Relaxed structures from a DFT study of a Si dangling bond (backed by three C) near the interface of SiO2 on the polar faces of 4H-SiC

They can include metastable forms and reference structures, such as a clean host or a free molecule. Learned potentials proposed many of the starting structures, and made any amorphous part.

A reaction's end (C91ClH9O63Si120), relaxed in r2SCAN:
284
Lattice="11.0972 0 0 -0.4268 11.089 0 -0.8096 0.6209 25.9901" pbc="T T T"
C 4.069 4.63 0.508
C 4.937 1.63 0.641
C 3.177 7.621 0.622
C 7.966 1.037 0.728
C 0.978 5.298 0.721
C 6.164 6.859 0.696
C 8.281 9.023 0.695
C 10.856 0.107 0.755
C 1.892 2.378 0.752
C 10.019 3.047 0.777
C 7.038 3.886 0.771
C 9.189 6.063 0.807
C 0.188 8.285 0.795
C 5.308 9.812 0.776
C 2.323 10.556 0.75
Si 3.631 2.893 1.23
Si 2.76 5.849 1.165
Si 6.601 2.171 1.34
Si 5.745 5.126 1.292
Si 7.859 7.317 1.345
Si 4.883 8.081 1.327
Si 1.9 8.814 1.335
Si 7.038 10.317 1.262
Si 1.464 0.657 1.37
Si 0.611 3.575 1.375
Si 8.743 4.313 1.382
Si -0.22 6.581 1.428
Si 9.988 9.495 1.369
Si 4.038 11.038 1.354
Si 9.638 1.36 1.486
C 2.754 5.839 3.12
C 6.598 2.147 3.228
C 3.624 2.893 3.157
C 5.733 5.107 3.191
C 7.88 7.315 3.228
C 4.882 8.068 3.211
C 1.909 8.801 3.224
C 7.038 10.307 3.184
C 4.038 11.031 3.234
C 1.472 0.664 3.252
C 9.606 1.383 3.322
C 0.623 3.605 3.254
C 8.74 4.352 3.255
C -0.217 6.568 3.281
C 10.004 9.517 3.251
Si 3.188 1.174 3.849
Si 5.314 3.382 3.836
Si 2.344 4.121 3.815
Si 7.443 5.59 3.849
Si 4.452 6.337 3.818
Si 1.5 7.068 3.845
Si 6.596 8.567 3.83
Si 6.175 0.424 3.853
Si 0.214 1.891 3.913
Si 8.303 2.628 3.882
Si 10.449 4.84 3.885
Si 9.586 7.8 3.882
Si 3.61 9.302 3.858
Si 0.623 10.022 3.873
Si 8.73 10.746 3.89
C 6.173 0.412 5.747
C 5.315 3.376 5.737
C 2.345 4.121 5.728
C 7.445 5.592 5.741
C 4.456 6.339 5.723
C 1.496 7.07 5.742
C 6.593 8.561 5.73
C 3.186 1.168 5.753
C 0.204 1.894 5.788
C 8.3 2.628 5.764
C 10.446 4.846 5.764
C 9.588 7.803 5.765
C 3.609 9.299 5.753
C 0.624 10.026 5.769
C 8.727 10.751 5.773
Si 1.484 0.665 6.399
Si 9.582 1.392 6.381
Si 6.588 2.133 6.371
Si 3.615 2.889 6.38
Si 0.642 3.625 6.377
Si 8.731 4.357 6.369
Si 5.732 5.107 6.356
Si 2.764 5.84 6.378
Si -0.214 6.574 6.368
Si 7.867 7.323 6.359
Si 4.887 8.063 6.366
Si 1.909 8.794 6.386
Si 10.013 9.528 6.395
Si 7.018 10.273 6.39
Si 4.039 11.021 6.384
C 8.733 4.356 8.247
C 5.728 5.109 8.239
C -0.211 6.58 8.246
C 7.864 7.33 8.236
C 1.48 0.669 8.289
C 9.579 1.389 8.255
C 6.583 2.124 8.254
C 3.614 2.883 8.28
C 0.646 3.627 8.257
C 2.759 5.839 8.277
C 4.887 8.061 8.262
C 1.907 8.795 8.278
C 10.012 9.533 8.28
C 7.016 10.277 8.283
C 4.036 11.017 8.281
Si 6.994 3.855 8.834
Si 9.164 6.113 8.828
Si 7.876 0.915 8.912
Si 4.883 1.649 8.933
Si 1.91 2.4 8.925
Si 10.042 3.104 8.851
Si 4.034 4.606 8.914
Si 1.053 5.345 8.914
Si 6.165 6.829 8.886
Si 3.189 7.563 8.915
Si 0.198 8.298 8.903
Si 8.297 9.044 8.903
Si 5.309 9.782 8.919
Si 2.333 10.521 8.914
Si -0.663 11.264 8.907
C 10.053 3.093 10.713
C 6.985 3.846 10.684
C 9.162 6.12 10.678
C 7.878 0.92 10.823
C 1.905 2.409 10.833
C 4.035 4.606 10.82
C 1.05 5.343 10.829
C 6.164 6.827 10.785
C 3.192 7.565 10.822
C 0.192 8.293 10.797
C 8.294 9.043 10.8
C 5.309 9.781 10.825
C 2.327 10.524 10.803
C -0.668 11.273 10.8
C 4.879 1.647 10.859
Si 8.733 4.353 11.101
Si 1.471 0.674 11.413
Si 6.602 2.16 11.445
Si 5.767 5.087 11.386
Si -0.26 6.559 11.412
Si 7.878 7.296 11.392
Si 1.897 8.799 11.421
Si 10.012 9.543 11.399
Si 7.018 10.279 11.443
Si 9.586 1.424 11.454
Si 3.602 2.897 11.498
Si 0.602 3.622 11.471
Si 2.766 5.841 11.461
Si 4.899 8.057 11.465
Si 4.022 10.997 11.479
C 8.743 4.338 12.822
C 1.473 0.676 13.271
C 5.808 5.073 13.262
C -0.291 6.533 13.327
C 7.892 7.267 13.296
C 1.877 8.797 13.293
C 10.011 9.562 13.275
C 7.017 10.279 13.335
C 9.581 1.452 13.433
C 6.611 2.169 13.372
C 0.565 3.629 13.435
C 2.787 5.854 13.368
C 4.915 8.052 13.41
C 4.019 10.979 13.404
C 3.586 2.912 13.455
Si 7.62 5.42 13.794
Si 9.585 7.822 13.836
Si 8.337 2.871 13.869
Si 10.178 4.782 13.887
Si 4.56 6.293 13.934
Si 1.431 7.073 13.904
Si 0.618 10.045 13.893
Si 8.723 10.783 13.937
Si 6.165 0.429 13.972
Si 3.162 1.145 13.965
Si 0.222 1.874 14.003
Si 5.347 3.407 13.964
Si 6.652 8.528 13.967
Si 3.555 9.217 14.035
Si 2.265 4.185 14.057
C 8.645 4.358 15.137
H 1.319 7.175 15.35
O 9.517 7.981 15.489
O 0.665 10.209 15.541
O 6.072 0.448 15.592
O 2.956 1.023 15.597
O 5.524 3.616 15.595
O 4.838 6.159 15.559
O 6.971 8.575 15.607
O 8.721 10.536 15.578
O 0.425 1.656 15.664
O 2.116 4.427 15.68
O 3.327 8.959 15.653
Si 1.53 0.544 16.229
H 8.6 4.376 16.22
Si 8.445 9.042 16.159
H 10.216 6.828 16.333
Si 5.223 4.907 16.534
Cl -0.328 5.752 16.872
H 10.392 1.805 17.098
Si 2.445 5.124 17.12
O 2.533 6.74 17.098
Si 3.103 8.254 17.115
Si 6.221 0.772 17.156
O 7.44 1.815 17.34
O 3.933 4.566 17.441
O 6.312 5.271 17.673
O 8.739 8.942 17.718
O 4.872 1.46 17.752
O 4.573 8.217 17.765
O 1.228 11.502 17.829
O 6.091 10.439 17.893
O 10.013 1.58 17.959
O 2.106 9.103 18.078
Si 8.598 2.177 18.413
O 1.609 4.555 18.385
O 8.692 3.794 18.591
Si 5.566 9.104 18.654
O 8.874 6.523 18.831
Si 1.486 10.328 18.946
Si 8.354 8.035 19.005
O 6.752 8.111 19.101
Si 4.564 2.202 19.166
Si 5.869 5.034 19.262
O 3 2.549 19.355
O 5.487 3.476 19.428
Si 8.661 5.093 19.564
O 0.066 10.02 19.646
Si 1.918 3.681 19.714
H 4.809 5.936 19.701
O 8.176 1.431 19.788
O 4.808 9.55 19.99
O 0.526 3.022 20.229
O 7.179 5.218 20.203
O 2.494 10.693 20.184
O 5.008 1.146 20.297
O 9.011 8.681 20.312
O 9.789 4.899 20.698
Si 4.047 10.771 20.691
Si -0.987 9.734 20.839
O 2.467 4.623 20.944
Si 8.68 1.182 21.298
Si -0.52 3.627 21.324
O 9.314 11.043 21.358
O 9.499 2.513 21.743
O 1.067 6.696 21.76
O -0.206 9.033 22.073
O 7.36 0.924 22.221
Si 1.661 5.249 22.209
O 4.515 10.67 22.24
O 0.409 4.231 22.531
Si 0.206 7.641 22.756
Si 5.628 11.524 23.074
O 9.971 6.806 23.2
O 2.528 5.531 23.545
O 5.231 1.577 23.835
O 8.84 4.462 24.095
O 1.146 7.92 24.051
O 4.102 3.701 24.219
O 9.775 2.031 24.313
O 5.09 5.985 24.315
O 3.944 8.177 24.265
O 6.684 8.244 24.274
O 2.397 10.113 24.331
O 8.713 10.374 24.327
O 6.163 10.65 24.312
O 0.006 11.232 24.327
O 2.627 1.579 24.359
Si 9.597 5.88 24.465
Si 3.687 5.177 24.619
Si 4.078 2.205 24.747
Si 5.329 7.51 24.818
Si 2.449 8.558 24.763
Si 7.322 9.668 24.833
Si 1.505 11.315 24.898
Si 9.639 11.623 24.88
Si 8.806 3.122 25.039
O 7.454 2.139 25.319
O -0.088 5.665 25.28
O 8.555 6.765 25.348
H 1.001 3.011 25.646
H 6.26 4.496 25.667
H -0.641 8.858 25.689
H 4.465 10.442 25.674

A reaction's end (C91ClH9O63Si120), relaxed in r2SCAN:
284
Lattice="11.0972 0 0 -0.4268 11.089 0 -0.8096 0.6209 25.9901" pbc="T T T"
C 4.059 4.632 0.506
C 4.929 1.631 0.64
C 3.167 7.623 0.626
C 7.957 1.039 0.728
C 0.967 5.299 0.72
C 6.154 6.861 0.696
C 8.274 9.024 0.697
C 2.313 10.558 0.749
C 10.847 0.109 0.754
C 1.882 2.379 0.75
C 10.009 3.049 0.777
C 7.028 3.887 0.772
C 9.178 6.064 0.807
C 0.179 8.286 0.795
C 5.299 9.812 0.775
Si 3.622 2.894 1.227
Si 2.749 5.85 1.164
Si 6.591 2.172 1.341
Si 5.735 5.128 1.291
Si 7.849 7.318 1.346
Si 4.873 8.082 1.328
Si 1.891 8.816 1.335
Si 7.029 10.318 1.26
Si 1.455 0.658 1.37
Si 0.601 3.576 1.374
Si 8.733 4.314 1.382
Si -0.23 6.582 1.427
Si 9.979 9.497 1.37
Si 4.029 11.04 1.353
Si 9.629 1.362 1.485
C 2.742 5.839 3.12
C 6.587 2.147 3.228
C 3.612 2.894 3.156
C 5.721 5.108 3.19
C 7.868 7.315 3.229
C 4.87 8.068 3.211
C 1.897 8.802 3.225
C 7.026 10.308 3.183
C 4.027 11.032 3.233
C 1.461 0.665 3.252
C 9.595 1.384 3.321
C 0.612 3.605 3.254
C 8.728 4.352 3.256
C -0.229 6.568 3.281
C 9.993 9.518 3.252
Si 3.176 1.174 3.85
Si 5.301 3.382 3.836
Si 2.333 4.121 3.814
Si 7.43 5.59 3.848
Si 4.44 6.337 3.817
Si 1.488 7.069 3.844
Si 6.583 8.568 3.829
Si 6.162 0.425 3.853
Si 0.203 1.891 3.913
Si 8.29 2.628 3.882
Si 10.437 4.84 3.884
Si 9.574 7.801 3.881
Si 3.598 9.303 3.858
Si 0.611 10.023 3.873
Si 8.718 10.747 3.89
C 6.158 0.412 5.747
C 5.301 3.375 5.737
C 2.332 4.121 5.729
C 7.431 5.591 5.74
C 4.442 6.339 5.722
C 1.482 7.07 5.742
C 6.578 8.562 5.729
C 3.173 1.169 5.755
C 0.191 1.893 5.789
C 8.286 2.626 5.763
C 10.432 4.845 5.764
C 9.574 7.803 5.764
C 3.595 9.3 5.753
C 0.611 10.026 5.769
C 8.713 10.751 5.772
Si 1.471 0.665 6.401
Si 9.568 1.391 6.381
Si 6.574 2.132 6.372
Si 3.601 2.889 6.383
Si 0.629 3.624 6.377
Si 8.716 4.355 6.367
Si 5.717 5.106 6.355
Si 2.751 5.84 6.377
Si -0.228 6.574 6.367
Si 7.852 7.324 6.356
Si 4.871 8.063 6.365
Si 1.896 8.795 6.385
Si 9.999 9.528 6.393
Si 7.003 10.273 6.389
Si 4.025 11.022 6.386
C 8.717 4.352 8.243
C 5.71 5.107 8.239
C -0.228 6.579 8.245
C 7.846 7.33 8.231
C 1.466 0.667 8.293
C 9.565 1.389 8.255
C 6.567 2.122 8.255
C 3.599 2.882 8.285
C 0.631 3.625 8.257
C 2.744 5.839 8.277
C 4.869 8.061 8.261
C 1.892 8.795 8.277
C 9.997 9.534 8.278
C 6.999 10.276 8.282
C 4.019 11.017 8.285
Si 6.978 3.853 8.834
Si 9.143 6.11 8.819
Si 7.862 0.914 8.912
Si 4.868 1.647 8.939
Si 1.896 2.398 8.927
Si 10.027 3.104 8.851
Si 4.016 4.606 8.918
Si 1.038 5.343 8.91
Si 6.146 6.827 8.881
Si 3.171 7.563 8.916
Si 0.182 8.3 8.899
Si 8.281 9.043 8.9
Si 5.293 9.78 8.92
Si 2.317 10.519 8.92
Si -0.678 11.264 8.909
C 10.038 3.094 10.715
C 6.966 3.842 10.684
C 9.133 6.116 10.666
C 7.866 0.918 10.82
C 1.892 2.407 10.836
C 4.014 4.608 10.831
C 1.031 5.342 10.822
C 6.14 6.824 10.774
C 3.17 7.564 10.826
C 0.174 8.295 10.79
C 8.278 9.042 10.795
C 5.291 9.777 10.826
C 2.31 10.518 10.814
C -0.683 11.272 10.802
C 4.864 1.643 10.869
Si 8.713 4.351 11.102
Si 1.456 0.673 11.42
Si 6.593 2.155 11.447
Si 5.752 5.088 11.386
Si -0.29 6.559 11.38
Si 7.85 7.296 11.38
Si 1.875 8.793 11.429
Si 9.994 9.543 11.402
Si 7.003 10.277 11.44
Si 9.573 1.425 11.457
Si 3.586 2.896 11.506
Si 0.59 3.622 11.47
Si 2.739 5.844 11.466
Si 4.88 8.051 11.464
Si 4.008 10.99 11.489
C 8.72 4.336 12.826
C 1.462 0.676 13.277
C 5.795 5.07 13.261
C -0.332 6.537 13.271
C 7.852 7.269 13.269
C 1.851 8.783 13.32
C 9.993 9.56 13.276
C 7 10.278 13.325
C 9.572 1.454 13.44
C 6.612 2.161 13.371
C 0.556 3.632 13.437
C 2.748 5.865 13.397
C 4.892 8.037 13.405
C 4.006 10.966 13.417
C 3.576 2.914 13.467
Si 7.612 5.437 13.796
Si 9.533 7.821 13.836
Si 8.339 2.878 13.887
Si 10.172 4.796 13.859
Si 4.542 6.281 13.944
Si 1.359 7.066 13.874
Si 0.592 10.049 13.905
Si 8.704 10.783 13.936
Si 6.157 0.423 13.981
Si 3.154 1.141 13.971
Si 0.214 1.876 14.013
Si 5.35 3.396 13.951
Si 6.62 8.53 13.964
Si 2.248 4.185 14.078
Si 3.543 9.192 14.052
C 8.697 4.416 15.151
O 9.341 7.945 15.448
O 0.653 10.236 15.546
O 6.067 0.443 15.603
O 2.964 1.029 15.604
O 5.597 3.576 15.572
O 4.812 6.089 15.565
O 6.875 8.62 15.607
O 8.681 10.545 15.571
O 0.437 1.674 15.676
O 2.09 4.461 15.702
O 3.345 8.868 15.659
Cl 0.779 7.19 15.851
Si 8.38 9.043 16.138
Si 1.54 0.555 16.24
H 8.677 4.46 16.236
Si 5.244 4.836 16.523
H 10.421 1.754 17.109
Si 6.271 0.785 17.159
Si 2.536 5.06 17.159
Si 3.195 8.216 17.162
O 7.478 1.85 17.295
O 2.841 6.639 17.347
O 3.974 4.358 17.403
O 6.315 5.258 17.652
O 8.746 8.974 17.689
O 4.928 1.454 17.789
O 4.678 8.323 17.754
O 1.269 11.49 17.834
O 6.22 10.482 17.917
O 10.033 1.523 17.966
O 2.167 9.081 18.08
O 1.579 4.527 18.347
Si 8.631 2.173 18.385
O 8.771 3.791 18.52
O 8.97 6.489 18.675
Si 5.684 9.146 18.672
H 0.413 7.168 18.795
Si 8.436 7.999 18.937
Si 1.542 10.308 18.941
O 6.834 8.097 19.101
Si 4.603 2.221 19.188
Si 5.92 5.041 19.253
O 3.036 2.574 19.361
O 5.539 3.487 19.46
Si 8.737 5.095 19.481
H 0.637 7.04 19.488
Si 1.919 3.679 19.697
H 4.858 5.941 19.692
O 0.126 10.027 19.658
O 8.162 1.472 19.77
O 4.937 9.596 20.013
O 7.263 5.254 20.134
O 0.548 2.99 20.222
O 2.564 10.665 20.168
O 5.022 1.178 20.341
O 9.126 8.585 20.259
O 9.834 4.886 20.644
Si 4.103 10.779 20.698
Si -0.958 9.709 20.811
O 2.446 4.653 20.914
Si 8.68 1.172 21.268
Si -0.505 3.609 21.302
O 9.277 10.998 21.283
O 9.524 2.487 21.724
O 1.058 6.705 21.778
O -0.206 9.047 22.087
O 7.371 0.921 22.213
Si 1.653 5.252 22.201
O 4.53 10.665 22.257
O 0.409 4.224 22.515
Si 0.193 7.651 22.769
Si 5.64 11.532 23.078
O 9.957 6.811 23.202
O 2.525 5.525 23.535
O 5.237 1.588 23.83
O 8.829 4.463 24.093
O 1.13 7.918 24.068
O 4.101 3.703 24.221
O 9.761 2.032 24.311
O 5.083 5.988 24.313
O 3.931 8.176 24.267
O 6.671 8.253 24.273
O 2.386 10.112 24.33
O 8.715 10.369 24.328
O 6.172 10.67 24.324
O 0 11.245 24.324
O 2.63 1.578 24.356
Si 9.583 5.882 24.465
Si 3.681 5.178 24.616
Si 4.079 2.206 24.744
Si 5.319 7.514 24.818
Si 2.439 8.559 24.769
Si 7.32 9.67 24.835
Si 1.5 11.318 24.896
Si 9.632 11.626 24.88
Si 8.795 3.124 25.038
O 7.443 2.144 25.321
O -0.102 5.664 25.28
O 8.539 6.766 25.348
H 0.991 3.012 25.645
H 6.249 4.496 25.667
H -0.651 8.861 25.69
H 4.455 10.442 25.673

A reaction's end (C91ClH9O63Si120), relaxed in HSE06:
284
Lattice="11.0972 0 0 -0.4268 11.089 0 -0.8096 0.6209 25.9901" pbc="T T T"
C 4.065 4.631 0.518
C 3.171 7.622 0.635
C 7.967 1.045 0.738
C 4.938 1.631 0.655
C 0.973 5.298 0.73
C 6.158 6.861 0.711
C 8.276 9.029 0.709
C 10.854 0.111 0.775
C 1.891 2.379 0.768
C 10.018 3.05 0.799
C 7.036 3.888 0.786
C 9.188 6.066 0.81
C 0.185 8.288 0.811
C 5.308 9.815 0.788
C 2.321 10.559 0.768
Si 3.631 2.895 1.242
Si 2.755 5.849 1.178
Si 5.741 5.128 1.303
Si 4.878 8.084 1.338
Si 1.898 8.816 1.349
Si 7.037 10.325 1.277
Si 1.463 0.66 1.388
Si 6.6 2.174 1.357
Si 0.611 3.577 1.393
Si 8.741 4.318 1.396
Si -0.223 6.582 1.442
Si 7.857 7.32 1.354
Si 9.984 9.498 1.383
Si 4.037 11.041 1.368
Si 9.636 1.363 1.505
C 2.753 5.84 3.127
C 6.597 2.149 3.24
C 3.623 2.895 3.166
C 5.73 5.109 3.2
C 7.878 7.317 3.235
C 4.879 8.07 3.219
C 1.907 8.803 3.235
C 7.036 10.31 3.193
C 4.037 11.033 3.244
C 1.471 0.665 3.265
C 9.604 1.385 3.338
C 0.622 3.606 3.268
C 8.738 4.355 3.266
C -0.219 6.569 3.293
C 10.002 9.518 3.263
Si 5.312 3.384 3.844
Si 2.344 4.123 3.822
Si 4.45 6.339 3.823
Si 6.594 8.569 3.834
Si 6.173 0.426 3.861
Si 3.187 1.176 3.857
Si 0.213 1.893 3.923
Si 8.301 2.631 3.891
Si 10.448 4.841 3.893
Si 7.44 5.592 3.855
Si 1.499 7.069 3.852
Si 9.584 7.801 3.889
Si 3.608 9.304 3.865
Si 0.62 10.023 3.881
Si 8.728 10.747 3.9
C 5.314 3.377 5.741
C 2.345 4.122 5.731
C 7.443 5.593 5.744
C 4.454 6.34 5.725
C 1.495 7.07 5.745
C 6.591 8.563 5.732
C 6.171 0.413 5.751
C 3.185 1.169 5.757
C 0.203 1.894 5.794
C 8.298 2.629 5.768
C 10.445 4.846 5.769
C 9.586 7.804 5.769
C 3.608 9.301 5.757
C 0.622 10.026 5.773
C 8.725 10.751 5.778
Si 1.483 0.665 6.4
Si 9.58 1.392 6.381
Si 6.586 2.134 6.372
Si 3.614 2.889 6.382
Si 0.642 3.626 6.377
Si 8.729 4.358 6.369
Si 5.73 5.108 6.355
Si 2.763 5.841 6.378
Si -0.214 6.575 6.367
Si 7.865 7.325 6.357
Si 4.885 8.064 6.365
Si 1.908 8.795 6.386
Si 10.011 9.528 6.396
Si 7.016 10.274 6.391
Si 4.038 11.023 6.385
C 8.732 4.356 8.244
C 5.726 5.11 8.235
C -0.211 6.58 8.242
C 7.862 7.331 8.231
C 1.48 0.669 8.287
C 9.577 1.389 8.251
C 6.581 2.123 8.251
C 3.613 2.883 8.278
C 0.646 3.627 8.253
C 2.758 5.84 8.274
C 4.886 8.062 8.258
C 1.907 8.795 8.275
C 10.011 9.533 8.278
C 7.014 10.277 8.28
C 4.035 11.018 8.279
Si 10.042 3.103 8.842
Si 6.991 3.855 8.825
Si 9.163 6.115 8.818
Si 7.874 0.916 8.907
Si 4.882 1.649 8.929
Si 1.909 2.4 8.92
Si 4.033 4.605 8.908
Si 1.052 5.344 8.908
Si 6.163 6.829 8.879
Si 3.189 7.563 8.909
Si 0.198 8.298 8.897
Si 8.296 9.044 8.896
Si 5.308 9.782 8.914
Si 2.332 10.521 8.909
Si -0.664 11.264 8.901
C 10.055 3.09 10.7
C 6.982 3.844 10.671
C 9.162 6.121 10.664
C 7.877 0.92 10.814
C 1.905 2.409 10.824
C 4.035 4.604 10.809
C 1.05 5.341 10.818
C 6.163 6.827 10.773
C 3.191 7.564 10.812
C 0.191 8.292 10.787
C 8.293 9.043 10.79
C 5.307 9.781 10.816
C 2.327 10.523 10.795
C -0.669 11.272 10.79
C 4.878 1.646 10.851
Si 8.733 4.352 11.075
Si 1.47 0.674 11.399
Si 9.586 1.423 11.443
Si 6.601 2.16 11.433
Si 5.767 5.087 11.37
Si 2.766 5.839 11.446
Si -0.26 6.557 11.397
Si 7.878 7.295 11.376
Si 1.896 8.798 11.408
Si 10.011 9.542 11.384
Si 7.017 10.279 11.43
Si 3.601 2.896 11.488
Si 0.601 3.621 11.459
Si 4.899 8.057 11.453
Si 4.021 10.996 11.471
C 8.744 4.335 12.794
C 5.811 5.073 13.243
C 1.471 0.675 13.255
C 2.789 5.852 13.348
C -0.291 6.528 13.306
C 7.893 7.263 13.275
C 1.877 8.795 13.277
C 10.01 9.559 13.255
C 7.016 10.278 13.318
C 9.579 1.45 13.416
C 6.612 2.169 13.356
C 3.585 2.912 13.441
C 0.563 3.627 13.419
C 4.915 8.051 13.392
C 4.019 10.977 13.394
Si 8.338 2.871 13.841
Si 7.622 5.417 13.765
Si 9.585 7.819 13.813
Si 3.158 1.143 13.949
Si 5.348 3.409 13.944
Si 10.177 4.78 13.861
Si 4.561 6.291 13.913
Si 1.431 7.069 13.881
Si 6.655 8.524 13.944
Si 0.617 10.043 13.872
Si 8.722 10.778 13.917
Si 6.166 0.43 13.958
Si 0.22 1.871 13.986
Si 2.264 4.185 14.038
Si 3.553 9.214 14.02
C 8.648 4.36 15.1
H 1.321 7.161 15.329
O 4.84 6.158 15.534
O 9.52 7.972 15.462
O 0.662 10.207 15.516
O 6.08 0.458 15.578
O 2.946 1.021 15.577
O 0.419 1.648 15.644
O 5.524 3.623 15.572
O 6.976 8.566 15.578
O 3.325 8.953 15.637
O 8.722 10.522 15.554
O 2.113 4.432 15.659
Si 8.448 9.028 16.129
Si 1.523 0.538 16.206
H 8.604 4.377 16.182
H 10.237 6.814 16.312
Si 5.218 4.909 16.51
Cl -0.328 5.735 16.845
Si 6.218 0.772 17.144
H 10.384 1.809 17.082
Si 2.441 5.13 17.097
O 2.528 6.744 17.072
Si 3.096 8.256 17.099
O 7.441 1.802 17.344
O 3.928 4.574 17.414
O 4.873 1.467 17.735
O 6.301 5.268 17.653
O 8.733 8.918 17.687
O 4.556 8.229 17.767
O 1.22 11.486 17.805
O 10.013 1.594 17.946
O 6.073 10.438 17.876
O 2.09 9.094 18.058
Si 8.598 2.176 18.408
O 1.616 4.569 18.371
O 8.679 3.792 18.581
Si 5.562 9.106 18.647
O 8.872 6.512 18.827
Si 1.484 10.321 18.929
Si 8.352 8.025 18.982
Si 4.554 2.206 19.146
O 6.751 8.114 19.08
Si 5.854 5.034 19.24
O 2.993 2.557 19.335
O 5.471 3.48 19.412
Si 8.646 5.084 19.559
O 0.074 10.021 19.65
Si 1.919 3.694 19.697
H 4.797 5.939 19.677
O 8.193 1.434 19.788
O 4.827 9.555 19.993
O 0.526 3.041 20.206
O 7.16 5.218 20.183
O 2.504 10.681 20.155
O 4.995 1.151 20.276
O 9.016 8.676 20.28
O 9.76 4.875 20.701
Si 4.05 10.775 20.677
Si -0.988 9.719 20.828
O 2.469 4.627 20.931
Si 8.689 1.172 21.296
Si -0.518 3.619 21.314
O 9.302 11.017 21.351
O 9.53 2.484 21.746
O 1.07 6.686 21.77
O -0.219 9.007 22.062
O 7.361 0.929 22.213
Si 1.667 5.239 22.203
O 4.514 10.691 22.227
O 0.416 4.222 22.513
Si 0.208 7.63 22.762
Si 5.63 11.531 23.067
O 9.982 6.794 23.221
O 2.532 5.506 23.543
O 5.234 1.575 23.843
O 1.152 7.921 24.049
O 8.839 4.462 24.126
O 4.119 3.7 24.241
O 9.763 2.032 24.337
O 5.081 5.992 24.33
O 3.939 8.184 24.285
O 6.679 8.247 24.301
O 2.386 10.116 24.349
O 6.167 10.651 24.299
O 2.635 1.579 24.379
O 8.714 10.378 24.356
O 0.004 11.249 24.35
Si 9.598 5.878 24.488
Si 3.687 5.173 24.628
Si 4.086 2.203 24.761
Si 5.321 7.515 24.835
Si 2.444 8.562 24.776
Si 7.317 9.675 24.846
Si 1.504 11.322 24.917
Si 9.636 11.628 24.904
Si 8.803 3.122 25.066
O -0.093 5.668 25.309
O 7.453 2.143 25.354
O 8.56 6.763 25.369
H 1 3.009 25.665
H 6.256 4.498 25.682
H -0.644 8.863 25.707
H 4.468 10.446 25.686
